Relaxed point defects in CuAlO2 (R-3m)

Each is one defect in a periodic cell, named by the atoms that it adds and removes. Nearby atoms may have rearranged, and its site needn't be the most stable one. Unless it was free, the lattice is the bulk crystal's, which may come from another functional.

Cu in place of one O atom (Al20Cu21O39, charge +2, atomic moments summing to 0.8 μB), loosely relaxed in r2SCAN:
80
Lattice="0 9.8551 0 7.1123 4.1063 -5.6476 -7.1123 4.1063 -5.6476" pbc="T T T"
Cu 0.003 13.158 -11.287
Cu 0.247 17.048 -10.369
O -1.424 10.71 -9.421
O 1.414 10.688 -9.425
O -0.002 13.156 -9.422
O -1.423 15.609 -9.416
O 1.418 15.608 -9.422
Al -2.848 9.858 -8.477
Al 2.851 9.866 -8.474
Al 1.433 12.348 -8.458
Al -1.438 12.353 -8.45
Al -1.525 7.343 -8.379
Al -0.001 9.984 -8.424
Al -2.884 14.763 -8.436
Al -0.006 14.765 -8.442
Al 2.883 14.759 -8.443
Al 1.544 7.358 -8.28
O -1.351 9.011 -7.59
O 1.363 9.031 -7.555
O -2.887 6.545 -7.471
O 2.907 6.532 -7.457
O 0.004 6.62 -7.538
O -4.246 9.022 -7.5
O 4.25 9.032 -7.495
O -2.834 11.492 -7.498
O 2.835 11.497 -7.5
O 0.001 11.558 -7.489
O -4.297 13.95 -7.484
O 4.295 13.949 -7.504
O -1.43 13.987 -7.489
O 1.432 13.989 -7.498
Cu -1.377 9.01 -5.683
Cu 1.38 9.037 -5.657
Cu -5.5 11.282 -5.676
Cu -1.417 4.126 -5.629
Cu 1.421 4.116 -5.635
Cu 2.864 6.545 -5.607
Cu -5.648 6.63 -5.638
Cu -2.852 6.555 -5.619
Cu -0.011 6.591 -5.643
Cu 5.563 6.789 -5.633
Cu -4.233 9.006 -5.641
Cu 4.229 9.065 -5.635
Cu 5.614 11.444 -5.648
Cu -2.83 11.491 -5.641
Cu 0.002 11.534 -5.639
Cu 2.837 11.494 -5.641
Cu -4.387 13.926 -5.613
Cu 4.339 13.943 -5.636
O -1.424 4.113 -3.774
O 1.423 4.109 -3.778
O 4.275 4.089 -3.772
O -2.851 6.561 -3.773
O -0.003 6.565 -3.782
O 2.855 6.561 -3.77
O -4.265 9.037 -3.777
O -1.435 9.014 -3.818
O 1.43 9.02 -3.8
O 4.258 9.044 -3.77
O -2.85 11.498 -3.779
O -0.002 11.521 -3.796
O 2.844 11.494 -3.777
O -4.282 4.088 -3.742
Al -1.416 10.663 -2.876
Al -2.813 3.285 -2.824
Al 0.002 3.291 -2.819
Al 2.82 3.281 -2.822
Al -1.418 5.749 -2.812
Al 1.422 5.745 -2.823
Al -2.836 8.204 -2.822
Al 0.002 8.209 -2.822
Al 2.836 8.207 -2.814
Al 1.413 10.666 -2.844
O 1.415 2.462 -1.852
O -1.425 7.388 -1.856
O 1.433 7.374 -1.866
O -0.007 9.858 -1.93
O -1.415 2.469 -1.849
O 0.004 4.927 -1.849
Cu -0.243 0.774 -0.202

Cu in place of one O atom (Al20Cu21O39, charge -2, atomic moments summing to 0.8 μB), loosely relaxed in r2SCAN:
80
Lattice="0 9.8551 0 7.1123 4.1063 -5.6476 -7.1123 4.1063 -5.6476" pbc="T T T"
Cu 0.001 13.119 -11.265
Cu 0.008 7.893 -10.142
O -1.46 10.694 -9.373
O 1.458 10.687 -9.389
O -0.001 13.117 -9.394
O -1.427 15.548 -9.379
O 1.433 15.524 -9.364
Al -2.851 9.835 -8.453
Al -0.006 9.798 -8.52
Al 2.852 9.832 -8.456
Al -1.43 7.365 -8.372
Al 1.437 7.353 -8.383
Al -1.426 12.296 -8.439
Al 1.425 12.292 -8.441
Al 0.003 14.748 -8.435
Al 2.858 14.747 -8.429
Al -2.855 14.754 -8.437
O -2.864 6.535 -7.472
O 2.867 6.537 -7.477
O -4.279 9.025 -7.475
O -1.427 9.027 -7.488
O 1.424 9.025 -7.499
O 4.282 9.027 -7.481
O -2.864 11.489 -7.485
O 0.003 11.465 -7.515
O 2.864 11.482 -7.486
O -1.428 13.929 -7.478
O 1.43 13.918 -7.468
O -4.292 13.957 -7.547
O 4.296 13.951 -7.544
O 0 6.503 -7.422
Cu -1.48 9.001 -5.662
Cu 1.475 9.012 -5.672
Cu 0.01 11.521 -5.687
Cu -4.748 4.125 -5.622
Cu -1.412 4.112 -5.627
Cu 1.419 4.098 -5.618
Cu 4.726 4.183 -5.614
Cu -2.869 6.544 -5.609
Cu -0.003 6.478 -5.59
Cu 2.903 6.536 -5.612
Cu -5.571 6.673 -5.63
Cu 5.565 6.673 -5.628
Cu -4.293 9.024 -5.613
Cu 4.295 9 -5.618
Cu -2.917 11.502 -5.642
Cu 2.886 11.491 -5.645
Cu -5.764 11.619 -5.609
Cu 5.761 11.597 -5.609
O 1.478 8.969 -3.854
O 0.006 11.555 -3.861
O -1.421 4.129 -3.776
O 1.425 4.123 -3.765
O -0.003 6.543 -3.75
O -1.478 8.965 -3.845
O 4.275 9.017 -3.754
O -2.866 11.492 -3.796
O 2.866 11.498 -3.797
O -4.234 4.094 -3.724
O 4.239 4.089 -3.718
O -2.84 6.549 -3.747
O 2.839 6.548 -3.748
O -4.28 9.007 -3.75
Al 0.002 8.191 -2.871
Al -1.438 10.654 -2.935
Al 1.439 10.65 -2.935
Al -2.843 3.281 -2.829
Al 0 3.294 -2.842
Al 2.845 3.28 -2.821
Al -1.424 5.744 -2.782
Al 1.425 5.746 -2.782
Al -2.843 8.2 -2.799
Al 2.842 8.201 -2.803
O -0.002 9.835 -2.173
O -1.416 2.468 -1.924
O 1.419 2.461 -1.902
O -1.41 7.394 -1.851
O 1.41 7.392 -1.864
O 0.001 4.917 -1.841
Cu -0.004 0.928 -0.54

Cu in place of one Al atom (Al19Cu21O40, charge -2), relaxed in r2SCAN:
80
Lattice="0 9.8551 0 7.1123 4.1063 -5.6476 -7.1123 4.1063 -5.6476" pbc="T T T"
Cu 0 13.138 -11.293
O 0 8.203 -9.434
O -1.408 10.67 -9.44
O 1.411 10.67 -9.441
O 0.001 13.14 -9.428
O -1.411 15.603 -9.423
O 1.412 15.602 -9.422
Al -1.415 7.389 -8.473
Al 1.417 7.389 -8.473
Al 0.002 9.849 -8.478
Al -2.839 9.856 -8.472
Al 2.842 9.855 -8.473
Al -1.415 12.317 -8.472
Al 1.418 12.316 -8.473
Al -2.839 14.778 -8.471
Al 0.001 14.783 -8.466
Al 2.843 14.776 -8.471
O -2.822 6.57 -7.508
O 0.002 6.575 -7.512
O 2.827 6.568 -7.51
O -4.233 9.007 -7.519
O -1.408 9.03 -7.521
O 1.414 9.03 -7.522
O 4.237 9.005 -7.519
O -2.797 11.493 -7.518
O 0.002 11.493 -7.517
O 2.802 11.494 -7.52
O -4.238 13.97 -7.498
O -1.408 13.963 -7.503
O 1.412 13.963 -7.504
O 4.244 13.97 -7.498
Cu -0.002 6.496 -5.652
Cu -5.691 6.565 -5.659
Cu 2.848 6.57 -5.651
Cu 5.701 6.565 -5.658
Cu -1.482 9.067 -5.66
Cu 1.491 9.073 -5.663
Cu 0.004 11.496 -5.652
Cu -1.417 4.106 -5.637
Cu 1.416 4.106 -5.639
Cu -7.107 4.179 -5.645
Cu -2.847 6.57 -5.649
Cu -4.262 9.031 -5.649
Cu 4.264 9.036 -5.649
Cu -5.625 11.459 -5.636
Cu -2.849 11.495 -5.646
Cu 2.852 11.492 -5.648
Cu 5.623 11.453 -5.636
Cu -4.262 13.957 -5.647
Cu 4.267 13.957 -5.647
O 1.614 9.138 -3.852
O -4.287 4.101 -3.787
O -1.442 4.08 -3.778
O 1.444 4.082 -3.778
O 4.289 4.104 -3.788
O -0.001 6.365 -3.842
O -2.871 6.556 -3.797
O 2.873 6.558 -3.799
O -4.312 9.033 -3.779
O 4.314 9.033 -3.777
O -1.608 9.132 -3.848
O -2.876 11.52 -3.776
O 0.002 11.512 -3.8
O 2.879 11.523 -3.778
Al -2.853 3.283 -2.825
Al 0.003 3.282 -2.825
Al 2.858 3.284 -2.825
Al -1.418 5.757 -2.821
Al 1.421 5.76 -2.823
Al -2.836 8.209 -2.823
Cu 0.003 8.212 -2.835
Al 2.84 8.212 -2.826
Al -1.416 10.662 -2.826
Al 1.423 10.665 -2.827
O -1.441 2.484 -1.871
O 1.448 2.485 -1.871
O 0.003 4.908 -1.851
O -1.607 7.284 -1.799
O 1.609 7.29 -1.802
O 0.005 10.052 -1.809

Al in place of one O atom (Al21Cu20O39, charge +1), loosely relaxed in r2SCAN:
80
Lattice="0 9.8551 0 7.1123 4.1063 -5.6476 -7.1123 4.1063 -5.6476" pbc="T T T"
Cu 0.001 13.127 -11.289
Al -0.028 17.019 -10.265
O -1.422 10.656 -9.436
O 1.42 10.657 -9.437
O 0 13.143 -9.426
O -1.342 15.653 -9.415
O 1.336 15.655 -9.419
Al -2.844 9.843 -8.471
Al 2.845 9.843 -8.473
Al 0 9.859 -8.472
Al -1.425 12.306 -8.475
Al 1.426 12.305 -8.475
Al 0.001 14.731 -8.393
Al -2.871 14.752 -8.435
Al 2.875 14.751 -8.432
Al -1.449 7.394 -8.214
Al 1.448 7.391 -8.233
O -2.868 6.524 -7.465
O 2.867 6.525 -7.471
O -4.25 9.01 -7.498
O 4.255 9.007 -7.503
O -1.399 9.063 -7.481
O 1.401 9.059 -7.487
O -2.835 11.487 -7.513
O 0.001 11.503 -7.531
O 2.838 11.488 -7.514
O -4.29 13.941 -7.512
O 4.295 13.942 -7.509
O -1.437 13.954 -7.506
O 1.44 13.954 -7.506
O 0.001 6.503 -7.384
Cu -5.616 6.635 -5.656
Cu 5.617 6.621 -5.655
Cu -5.573 11.391 -5.676
Cu 5.548 11.37 -5.674
Cu -2.856 11.493 -5.654
Cu 0.001 11.535 -5.685
Cu 2.853 11.491 -5.655
Cu -2.878 6.515 -5.612
Cu 0.004 6.474 -5.559
Cu 2.883 6.512 -5.615
Cu -4.253 9.034 -5.642
Cu -1.428 9.047 -5.637
Cu 1.434 9.047 -5.643
Cu 4.256 9.014 -5.644
Cu -4.456 13.927 -5.625
Cu 4.483 13.926 -5.618
Cu -1.435 13.954 -5.639
Cu 1.439 13.951 -5.637
O 0.001 11.539 -3.851
O -1.434 4.101 -3.783
O 1.436 4.102 -3.779
O -2.864 6.538 -3.774
O 2.862 6.539 -3.774
O -4.281 9.035 -3.781
O -1.462 8.982 -3.818
O 1.464 8.983 -3.822
O 4.282 9.034 -3.784
O -2.877 11.486 -3.793
O 2.877 11.488 -3.794
O -4.316 4.072 -3.734
O 4.315 4.073 -3.728
O 0 6.539 -3.741
Al -1.423 10.654 -2.902
Al 1.425 10.654 -2.906
Al -2.844 3.272 -2.837
Al 0.001 3.276 -2.837
Al 2.845 3.272 -2.835
Al -1.428 5.727 -2.809
Al 1.429 5.729 -2.808
Al -2.847 8.193 -2.822
Al 0.001 8.192 -2.837
Al 2.849 8.194 -2.824
O 0.003 9.855 -2.084
O -1.421 2.444 -1.88
O 1.423 2.444 -1.879
O -1.44 7.361 -1.878
O 1.443 7.364 -1.877
O 0.002 4.898 -1.85
Cu 0.016 0.677 -0.297

Al in place of one O atom (Al21Cu20O39, charge +3), loosely relaxed in r2SCAN:
80
Lattice="0 9.8551 0 7.1123 4.1063 -5.6476 -7.1123 4.1063 -5.6476" pbc="T T T"
Cu 0.002 8.689 -11.266
Cu 0.001 13.165 -11.291
Al 0 16.498 -10.455
O -1.344 15.659 -9.474
O 1.344 15.657 -9.471
O -1.412 10.69 -9.434
O 1.41 10.689 -9.436
O 0 13.175 -9.423
Al -2.85 9.862 -8.484
Al 2.851 9.863 -8.486
Al -1.437 12.344 -8.474
Al 1.438 12.342 -8.473
Al 0 9.993 -8.416
Al -2.91 14.746 -8.424
Al 0.001 14.728 -8.355
Al 2.911 14.746 -8.425
Al -1.544 7.39 -8.3
Al 1.545 7.389 -8.3
O 0 6.629 -7.553
O -1.355 9.038 -7.557
O 1.356 9.038 -7.557
O -2.881 6.52 -7.481
O 2.883 6.521 -7.481
O -4.241 9.02 -7.5
O 4.244 9.021 -7.501
O -2.829 11.497 -7.508
O 2.831 11.495 -7.508
O 0.001 11.573 -7.493
O -4.295 13.937 -7.49
O 4.297 13.936 -7.49
O -1.448 13.995 -7.501
O 1.449 13.995 -7.501
Cu -1.365 9.033 -5.655
Cu 1.372 9.038 -5.656
Cu -5.306 11.233 -5.726
Cu 5.312 11.226 -5.723
Cu -1.432 4.118 -5.631
Cu 1.433 4.116 -5.631
Cu -2.858 6.53 -5.624
Cu 2.861 6.527 -5.624
Cu -5.665 6.614 -5.645
Cu 0 6.607 -5.645
Cu 5.665 6.615 -5.645
Cu -4.2 8.973 -5.645
Cu 4.198 8.974 -5.648
Cu -2.774 11.494 -5.644
Cu -0.001 11.539 -5.634
Cu 2.777 11.49 -5.646
Cu -4.329 13.933 -5.627
Cu 4.331 13.933 -5.626
O -4.29 4.081 -3.756
O -1.424 4.102 -3.779
O 1.423 4.102 -3.778
O 4.29 4.08 -3.756
O -2.857 6.557 -3.784
O 0 6.566 -3.788
O 2.859 6.558 -3.784
O -4.266 9.046 -3.785
O -1.424 9.023 -3.796
O 1.424 9.024 -3.797
O 4.266 9.049 -3.789
O -2.854 11.487 -3.78
O 0 11.508 -3.789
O 2.854 11.488 -3.783
Al -2.813 3.278 -2.829
Al 0.001 3.281 -2.813
Al 2.814 3.278 -2.829
Al -1.416 5.738 -2.834
Al 1.418 5.739 -2.835
Al -2.834 8.203 -2.833
Al 0.001 8.213 -2.817
Al 2.834 8.204 -2.835
Al -1.403 10.661 -2.826
Al 1.404 10.661 -2.827
O -1.42 2.459 -1.85
O 1.423 2.457 -1.85
O 0.002 4.925 -1.851
O -1.435 7.369 -1.876
O 1.438 7.37 -1.877
O 0 9.863 -1.874

Al in place of one O atom (Al21Cu20O39, charge -1, atomic moments summing to 1.4 μB), loosely relaxed in r2SCAN:
80
Lattice="0 9.8551 0 7.1123 4.1063 -5.6476 -7.1123 4.1063 -5.6476" pbc="T T T"
Cu 0.002 13.126 -11.259
Al -0.055 7.809 -10.548
O -1.463 10.684 -9.384
O 1.465 10.703 -9.359
O -0.002 13.114 -9.39
O -1.452 15.515 -9.339
O 1.437 15.518 -9.339
Al -0.001 9.849 -8.508
Al -1.45 7.34 -8.381
Al 1.445 7.337 -8.4
Al -2.854 9.833 -8.447
Al 2.85 9.832 -8.448
Al -1.434 12.296 -8.434
Al 1.429 12.299 -8.419
Al -2.867 14.738 -8.414
Al -0.006 14.736 -8.419
Al 2.86 14.744 -8.414
O -2.875 6.535 -7.457
O -0.003 6.533 -7.453
O 2.866 6.535 -7.462
O -4.274 9.031 -7.467
O -1.399 9.008 -7.521
O 1.388 9.003 -7.53
O 4.273 9.021 -7.473
O -2.865 11.479 -7.479
O -0.008 11.472 -7.502
O 2.871 11.482 -7.471
O -4.301 13.944 -7.54
O -1.432 13.915 -7.453
O 1.426 13.918 -7.451
O 4.296 13.946 -7.524
Cu -1.435 9.002 -5.676
Cu 1.426 8.991 -5.688
Cu -0.012 11.52 -5.672
Cu -4.71 4.111 -5.622
Cu -1.425 4.09 -5.61
Cu 1.431 4.095 -5.607
Cu 4.589 4.097 -5.616
Cu -2.835 6.536 -5.607
Cu -0.001 6.511 -5.608
Cu 2.875 6.534 -5.61
Cu 5.526 6.643 -5.624
Cu -5.386 6.859 -5.586
Cu 4.294 9.025 -5.613
Cu -4.262 9.096 -5.607
Cu -2.909 11.503 -5.632
Cu 2.913 11.5 -5.631
Cu 5.721 11.542 -5.61
Cu -5.769 11.565 -5.614
O 1.462 8.969 -3.86
O -1.429 4.118 -3.763
O 1.425 4.121 -3.759
O -2.849 6.542 -3.757
O -0.006 6.537 -3.766
O 2.846 6.541 -3.758
O -1.471 8.976 -3.845
O 4.271 9.005 -3.753
O -2.865 11.489 -3.782
O 0.002 11.549 -3.845
O 2.862 11.494 -3.785
O -4.246 4.085 -3.717
O 4.233 4.085 -3.713
O -4.274 9.015 -3.747
Al 1.433 10.633 -2.951
Al -0.003 8.19 -2.856
Al -1.435 10.648 -2.911
Al -2.847 3.275 -2.814
Al -0.005 3.296 -2.838
Al 2.837 3.275 -2.81
Al -1.427 5.741 -2.787
Al 1.421 5.745 -2.791
Al -2.84 8.192 -2.804
Al 2.836 8.191 -2.808
O -0.004 9.843 -2.12
O -1.424 2.456 -1.894
O 1.413 2.469 -1.892
O -1.42 7.374 -1.871
O 1.416 7.377 -1.874
O -0.001 4.915 -1.834
Cu 0.222 1.221 -0.599

Al in place of one O atom (Al21Cu20O39, charge -3), loosely relaxed in r2SCAN:
80
Lattice="0 9.8551 0 7.1123 4.1063 -5.6476 -7.1123 4.1063 -5.6476" pbc="T T T"
Cu -0.014 13.135 -11.252
Al 0.008 7.827 -10.56
O 1.492 10.71 -9.363
O 0.001 13.1 -9.372
O -1.483 10.707 -9.327
O -1.471 15.454 -9.304
O 1.466 15.463 -9.308
Al 0.004 9.807 -8.58
Al -1.455 7.331 -8.47
Al 1.465 7.339 -8.472
Al -2.855 9.821 -8.436
Al 2.867 9.826 -8.446
Al -1.428 12.284 -8.399
Al 1.436 12.284 -8.416
Al -2.865 14.728 -8.391
Al 0.002 14.731 -8.418
Al 2.87 14.731 -8.403
O 4.297 13.942 -7.552
O -2.869 6.529 -7.458
O 0.005 6.537 -7.482
O 2.879 6.535 -7.466
O -4.291 9.034 -7.456
O -1.394 8.983 -7.534
O 1.408 8.997 -7.539
O 4.304 9.032 -7.462
O 0.014 11.447 -7.499
O -2.884 11.476 -7.459
O 2.888 11.473 -7.465
O -4.293 13.943 -7.536
O -1.42 13.892 -7.425
O 1.433 13.89 -7.433
Cu -1.434 8.974 -5.693
Cu 1.444 9.003 -5.693
Cu 0.03 11.493 -5.676
Cu -4.862 4.121 -5.622
Cu -1.397 4.08 -5.597
Cu 1.419 4.083 -5.602
Cu 4.844 4.157 -5.612
Cu 0.002 6.523 -5.637
Cu 2.859 6.533 -5.614
Cu -2.858 6.553 -5.611
Cu -5.473 6.67 -5.611
Cu 5.363 6.853 -5.576
Cu -4.312 9.039 -5.6
Cu 4.323 9.127 -5.597
Cu -2.958 11.491 -5.624
Cu 2.954 11.476 -5.623
Cu -5.821 11.607 -5.617
Cu 5.772 11.621 -5.605
O -1.459 8.976 -3.86
O 1.469 8.978 -3.857
O 0.016 11.546 -3.853
O -1.405 4.133 -3.763
O 1.421 4.127 -3.761
O -2.84 6.545 -3.761
O 0.002 6.541 -3.787
O 2.846 6.541 -3.76
O -2.858 11.49 -3.786
O 2.863 11.487 -3.778
O -4.169 4.1 -3.699
O 4.181 4.089 -3.687
O -4.274 8.998 -3.741
O 4.272 8.998 -3.729
Al 0.005 8.195 -2.85
Al -1.432 10.642 -2.935
Al 1.441 10.645 -2.906
Al -2.824 3.276 -2.808
Al 0.011 3.297 -2.841
Al 2.839 3.274 -2.8
Al -1.415 5.749 -2.794
Al 1.425 5.746 -2.794
Al -2.832 8.193 -2.804
Al 2.836 8.191 -2.803
O 0.003 9.854 -2.124
O -1.396 2.467 -1.933
O 1.43 2.472 -1.907
O -1.414 7.369 -1.901
O 1.418 7.365 -1.904
O 0.006 4.921 -1.839
Cu -0.152 1.277 -0.567

Al in place of one O atom (Al21Cu20O39, charge +2, atomic moments summing to 0.7 μB), loosely relaxed in r2SCAN:
80
Lattice="0 9.8551 0 7.1123 4.1063 -5.6476 -7.1123 4.1063 -5.6476" pbc="T T T"
Cu 0.004 13.249 -11.282
Cu 0 8.595 -11.132
Al -0.001 16.293 -10.534
O -1.421 10.704 -9.433
O 1.418 10.702 -9.435
O 0 13.182 -9.4
O -1.365 15.633 -9.413
O 1.361 15.635 -9.409
Al -2.847 9.865 -8.485
Al 2.848 9.865 -8.488
Al 0 9.955 -8.459
Al -1.431 12.339 -8.467
Al 1.431 12.337 -8.467
Al -1.514 7.393 -8.352
Al 1.514 7.391 -8.353
Al -2.89 14.764 -8.432
Al 2.891 14.762 -8.43
Al 0 14.734 -8.312
O -1.366 9.037 -7.559
O 1.367 9.036 -7.561
O -2.873 6.544 -7.487
O 2.874 6.543 -7.487
O -0.001 6.631 -7.53
O -4.242 9.029 -7.504
O 4.245 9.028 -7.507
O -2.83 11.499 -7.507
O 0.001 11.545 -7.495
O 2.831 11.497 -7.508
O -4.284 13.948 -7.498
O 4.287 13.946 -7.496
O -1.451 13.978 -7.476
O 1.451 13.978 -7.477
Cu -5.205 11.212 -5.756
Cu 5.216 11.198 -5.753
Cu -1.366 9.046 -5.66
Cu 1.375 9.051 -5.661
Cu -1.439 4.111 -5.617
Cu 1.44 4.11 -5.616
Cu -2.868 6.54 -5.636
Cu 2.87 6.537 -5.636
Cu -5.692 6.592 -5.643
Cu 0.001 6.622 -5.643
Cu 5.692 6.599 -5.644
Cu -4.209 8.957 -5.645
Cu 4.199 8.958 -5.649
Cu -2.747 11.5 -5.641
Cu 0 11.525 -5.633
Cu 2.754 11.5 -5.644
Cu -4.331 13.928 -5.635
Cu 4.336 13.926 -5.634
O -4.282 4.087 -3.767
O -1.423 4.108 -3.771
O 1.424 4.109 -3.77
O 4.282 4.088 -3.766
O -2.869 6.559 -3.799
O 0 6.575 -3.798
O 2.87 6.559 -3.798
O -4.271 9.049 -3.782
O -1.418 9.044 -3.798
O 1.419 9.046 -3.8
O 4.271 9.051 -3.786
O -2.849 11.493 -3.777
O 0 11.516 -3.781
O 2.849 11.496 -3.78
Al -2.822 3.283 -2.825
Al 0.001 3.291 -2.804
Al 2.823 3.284 -2.824
Al -1.417 5.753 -2.842
Al 1.419 5.754 -2.842
Al -2.836 8.212 -2.847
Al 0.002 8.225 -2.8
Al 2.837 8.214 -2.849
Al -1.4 10.67 -2.807
Al 1.402 10.67 -2.809
O 0.002 4.941 -1.856
O -1.453 7.378 -1.918
O 1.456 7.381 -1.919
O -1.422 2.471 -1.85
O 1.425 2.469 -1.849
O 0.001 9.88 -1.844

Al in place of one O atom (Al21Cu20O39, charge -2, atomic moments summing to 0.7 μB), loosely relaxed in r2SCAN:
80
Lattice="0 9.8551 0 7.1123 4.1063 -5.6476 -7.1123 4.1063 -5.6476" pbc="T T T"
Cu -0.003 13.127 -11.256
Al 0.022 7.813 -10.577
O 1.485 10.704 -9.376
O 0.001 13.106 -9.382
O -1.485 10.709 -9.344
O -1.461 15.49 -9.317
O 1.463 15.482 -9.306
Al -0.001 9.824 -8.57
Al -1.441 7.33 -8.413
Al 1.447 7.327 -8.416
Al -2.848 9.827 -8.44
Al 2.854 9.829 -8.447
Al -1.431 12.29 -8.411
Al 1.435 12.288 -8.423
Al -2.864 14.737 -8.403
Al 0.003 14.73 -8.421
Al 2.87 14.732 -8.403
O -2.87 6.534 -7.456
O 0.001 6.528 -7.455
O 2.879 6.538 -7.46
O -4.274 9.023 -7.468
O -1.39 8.994 -7.529
O 1.398 8.999 -7.535
O 4.283 9.022 -7.475
O -2.88 11.482 -7.465
O 0.01 11.454 -7.507
O 2.879 11.473 -7.47
O -4.3 13.946 -7.531
O 4.306 13.943 -7.536
O -1.425 13.903 -7.441
O 1.432 13.894 -7.438
Cu -1.428 8.987 -5.686
Cu 1.434 9.007 -5.688
Cu 0.02 11.5 -5.678
Cu -4.71 4.097 -5.625
Cu -1.411 4.082 -5.606
Cu 1.422 4.079 -5.604
Cu 4.751 4.177 -5.614
Cu -2.852 6.548 -5.607
Cu 0.001 6.513 -5.613
Cu 2.857 6.535 -5.61
Cu -5.457 6.698 -5.619
Cu 5.369 6.846 -5.592
Cu -4.294 9.049 -5.605
Cu 4.291 9.107 -5.608
Cu -2.941 11.491 -5.627
Cu 2.936 11.478 -5.627
Cu -5.813 11.579 -5.614
Cu 5.776 11.587 -5.606
O -1.459 8.974 -3.852
O 1.465 8.979 -3.853
O 0.012 11.548 -3.851
O -1.42 4.127 -3.766
O 1.43 4.121 -3.761
O -2.845 6.539 -3.758
O -0.001 6.539 -3.771
O 2.849 6.536 -3.759
O -2.862 11.488 -3.786
O 2.865 11.49 -3.78
O -4.229 4.087 -3.722
O 4.237 4.081 -3.713
O -4.269 9.002 -3.741
O 4.268 9.009 -3.74
Al -1.43 10.643 -2.935
Al 1.435 10.647 -2.915
Al -2.839 3.274 -2.821
Al 0.006 3.297 -2.841
Al 2.85 3.274 -2.813
Al -1.42 5.744 -2.791
Al 1.426 5.743 -2.791
Al -2.832 8.19 -2.802
Al 0.005 8.194 -2.842
Al 2.835 8.19 -2.807
O 0.003 9.857 -2.11
O -1.408 2.466 -1.925
O 1.428 2.466 -1.9
O -1.419 7.367 -1.885
O 1.426 7.364 -1.895
O 0.004 4.913 -1.836
Cu -0.131 1.287 -0.563

Al in place of one Cu atom (Al21Cu19O40, charge +2), loosely relaxed in r2SCAN:
80
Lattice="0 9.8551 0 7.1123 4.1063 -5.6476 -7.1123 4.1063 -5.6476" pbc="T T T"
O -0.001 8.215 -9.528
O -1.416 10.672 -9.445
O 1.414 10.671 -9.446
O -0.001 13.144 -9.443
O -1.419 15.617 -9.447
O 1.419 15.615 -9.445
Al -1.438 7.384 -8.453
Al 1.438 7.384 -8.452
Al -2.846 9.857 -8.472
Al 2.847 9.858 -8.472
Al -1.424 12.33 -8.473
Al 1.424 12.33 -8.473
Al -2.843 14.781 -8.473
Al 0 14.785 -8.473
Al 2.844 14.782 -8.473
Al 0 9.879 -8.447
O -2.849 6.567 -7.508
O 0.001 6.591 -7.529
O 2.851 6.568 -7.508
O -4.261 9.027 -7.508
O -1.406 9.027 -7.525
O 1.408 9.028 -7.528
O 4.262 9.027 -7.51
O -2.839 11.497 -7.513
O 0.001 11.51 -7.512
O 2.841 11.498 -7.514
O -4.278 13.961 -7.502
O -1.423 13.974 -7.511
O 1.425 13.974 -7.513
O 4.279 13.961 -7.504
Cu 0 6.576 -5.655
Cu 1.399 9.028 -5.65
Cu -2.822 11.49 -5.654
Cu 2.828 11.491 -5.654
Cu 5.703 11.517 -5.651
Cu 4.284 13.96 -5.65
Al -7.1 4.14 -5.65
Cu -5.705 6.545 -5.648
Cu -2.826 6.574 -5.646
Cu 2.823 6.575 -5.646
Cu 5.701 6.551 -5.649
Cu -4.242 9.03 -5.649
Cu -1.398 9.034 -5.649
Cu 4.241 9.033 -5.65
Cu -5.698 11.511 -5.649
Cu 0.001 11.49 -5.645
Cu -4.285 13.959 -5.649
Cu -1.408 13.96 -5.648
Cu 1.41 13.958 -5.648
O -4.279 4.105 -3.797
O -1.424 4.09 -3.784
O 1.424 4.09 -3.784
O 4.279 4.105 -3.797
O -2.841 6.567 -3.787
O -0.001 6.554 -3.789
O 2.841 6.567 -3.786
O -4.261 9.036 -3.79
O -1.406 9.037 -3.772
O 1.406 9.037 -3.774
O 4.26 9.036 -3.791
O -2.851 11.497 -3.791
O 0 11.472 -3.771
O 2.851 11.497 -3.791
Al 1.44 10.68 -2.85
Al -2.845 3.282 -2.826
Al 0.001 3.277 -2.826
Al 2.846 3.283 -2.826
Al -1.423 5.736 -2.825
Al 1.424 5.736 -2.825
Al -2.845 8.207 -2.827
Al 0.002 8.184 -2.848
Al 2.846 8.207 -2.826
Al -1.438 10.681 -2.849
O -1.419 2.448 -1.852
O 1.42 2.447 -1.851
O 0.002 4.918 -1.856
O -1.414 7.393 -1.854
O 1.418 7.392 -1.853
O 0.002 9.849 -1.772
Cu 0.001 4.928 -0.002
